Relaxed surfaces of Ba4Nb2O9 (P321)

Miller indices refer to the conventional cell with roughly a = 10.3 Å, c = 8.5 Å. A slab's termination, or an adsorbate's site, needn't be the most stable one. Unless it was free, the lattice is the bulk crystal's, which may come from another functional.

A (10-10) slab (24 Ba, 12 Nb and 54 O atoms), relaxed in r2SCAN:
90
Lattice="8.4701 0 0 0 10.293 0 0 0 33.7496" pbc="T T F"
O 3.926 9.15 8.242
O 0.283 9.367 8.226
O 6.348 0.807 8.417
Nb 7.861 0.045 9.444
Nb 4.799 10.211 9.392
Ba 2.187 3.229 9.463
Ba 0.008 7.2 9.5
O 4.002 1.684 9.569
O 6.352 8.79 9.643
O 0.195 1.8 9.732
Ba 6.27 3.036 9.654
Ba 4.319 6.997 9.668
O 1.995 5.919 10.645
O 6.587 5.878 10.759
O 4.297 4.37 10.942
O 0.18 9.375 10.996
O 4.035 9.479 11.009
O 6.353 0.856 11.09
O 1.954 3.398 12.137
Nb 2.73 5.136 12.255
Nb 5.754 5.171 12.321
O 4.201 6.66 12.264
Ba 6.305 8.727 12.319
Ba 4.276 1.781 12.425
Ba 8.447 1.598 12.468
O 6.577 3.495 12.532
Ba 2.186 8.677 12.621
O 4.184 4.421 13.571
O 1.839 5.968 13.704
O 6.498 6.151 13.766
O 2.147 0.679 14.08
O 4.473 9.311 14.112
O 8.275 9.326 14.103
Ba 4.203 6.771 15.164
O 4.491 1.699 15.289
O 8.281 1.717 15.307
Ba 2.182 3.267 15.27
Ba 6.3 3.587 15.43
Ba 8.457 6.918 15.396
Nb 0.628 0.021 15.478
Nb 3.677 0.02 15.477
O 2.136 8.757 15.597
O 2.15 0.91 16.747
O 0.199 4.488 16.71
O 3.981 4.486 16.72
O 6.32 6.056 17.002
O 4.489 9.633 17.029
O 8.271 9.634 17.039
O 6.334 3.61 18.153
Nb 4.793 5.166 18.273
Nb 7.842 5.168 18.272
Ba 2.17 8.733 18.319
Ba 0.013 1.772 18.354
O 0.189 6.864 18.442
O 3.979 6.845 18.461
Ba 6.288 8.414 18.479
Ba 4.267 1.625 18.585
O 0.195 4.179 19.646
O 3.997 4.165 19.638
O 6.323 5.825 19.669
O 6.631 0.822 20.046
O 1.972 1.005 19.983
O 4.286 9.568 20.179
Ba 6.284 3.531 21.128
O 1.893 8.641 21.217
Ba 0.023 6.745 21.282
Ba 4.194 6.928 21.324
Nb 2.717 0.025 21.429
Ba 2.165 3.58 21.431
O 4.269 1.513 21.485
Nb 5.74 10.282 21.494
O 6.516 8.545 21.612
O 4.435 4.333 22.74
O 2.117 6.002 22.66
O 8.29 4.229 22.754
O 4.174 9.516 22.808
O 1.883 0.731 22.99
O 6.475 0.773 23.105
O 8.275 6.946 24.017
Ba 4.152 1.851 24.082
O 2.118 3.643 24.107
Ba 2.2 8.182 24.095
Ba 8.462 2.053 24.249
O 4.468 6.83 24.181
Nb 0.609 5.192 24.305
Ba 6.283 8.376 24.287
Nb 3.671 5.065 24.357
O 2.122 5.953 25.333
O 4.544 4.004 25.508
O 8.187 4.22 25.524
